Relaxed crystal structures

Bi2Ga2Se5 (P-3m1), relaxed in r2SCAN+rVV10:
{"group": "P-3m1", "cell": {"a": 4.05, "c": 15.917}, "sites": [["Bi", "2c", 0, 0, 0.3111], ["Ga", "2d", "1/3", "2/3", 0.0914], ["Se", "1a", 0, 0, 0], ["Se", "2d", "1/3", "2/3", 0.411], ["Se", "2d", "1/3", "2/3", 0.8155]]}

Bi2In2S5 (P-3m1), relaxed in r2SCAN+rVV10:
{"group": "P-3m1", "cell": {"a": 4.016, "c": 15.675}, "sites": [["Bi", "2c", 0, 0, 0.3218], ["In", "2d", "1/3", "2/3", 0.1001], ["S", "1a", 0, 0, 0], ["S", "2d", "1/3", "2/3", 0.412], ["S", "2d", "1/3", "2/3", 0.8003]]}

Bi2In2Te5 (P-3m1), relaxed in r2SCAN+rVV10:
{"group": "P-3m1", "cell": {"a": 4.412, "c": 17.399}, "sites": [["Bi", "2c", 0, 0, 0.3202], ["In", "2d", "1/3", "2/3", 0.1002], ["Te", "1a", 0, 0, 0], ["Te", "2d", "1/3", "2/3", 0.4177], ["Te", "2d", "1/3", "2/3", 0.7984]]}

In2Sb2Se5 (P-3m1), relaxed in r2SCAN+rVV10:
{"group": "P-3m1", "cell": {"a": 4.093, "c": 16.191}, "sites": [["Sb", "2c", 0, 0, 0.3236], ["In", "2d", "1/3", "2/3", 0.1039], ["Se", "1a", 0, 0, 0], ["Se", "2d", "1/3", "2/3", 0.4152], ["Se", "2d", "1/3", "2/3", 0.7941]]}

Y2In2Se5 (P-3m1), relaxed in r2SCAN+rVV10:
{"group": "P-3m1", "cell": {"a": 4.13, "c": 16.42}, "sites": [["Y", "2c", 0, 0, 0.3212], ["In", "2d", "1/3", "2/3", 0.0997], ["Se", "1a", 0, 0, 0], ["Se", "2d", "1/3", "2/3", 0.4035], ["Se", "2d", "1/3", "2/3", 0.7934]]}

Y2In2Se5 (P3m1), relaxed in r2SCAN+rVV10:
{"group": "P3m1", "cell": {"a": 4.089, "c": 17.227}, "sites": [["Se", "1a", 0, 0, 0], ["In", "1b", "1/3", "2/3", 0.0764], ["Se", "1c", "2/3", "1/3", 0.1807], ["Y", "1a", 0, 0, 0.2924], ["Se", "1b", "1/3", "2/3", 0.3713], ["Se", "1c", "2/3", "1/3", 0.5536], ["Y", "1a", 0, 0, 0.6347], ["Se", "1b", "1/3", "2/3", 0.7425], ["In", "1c", "2/3", "1/3", 0.8474]]}
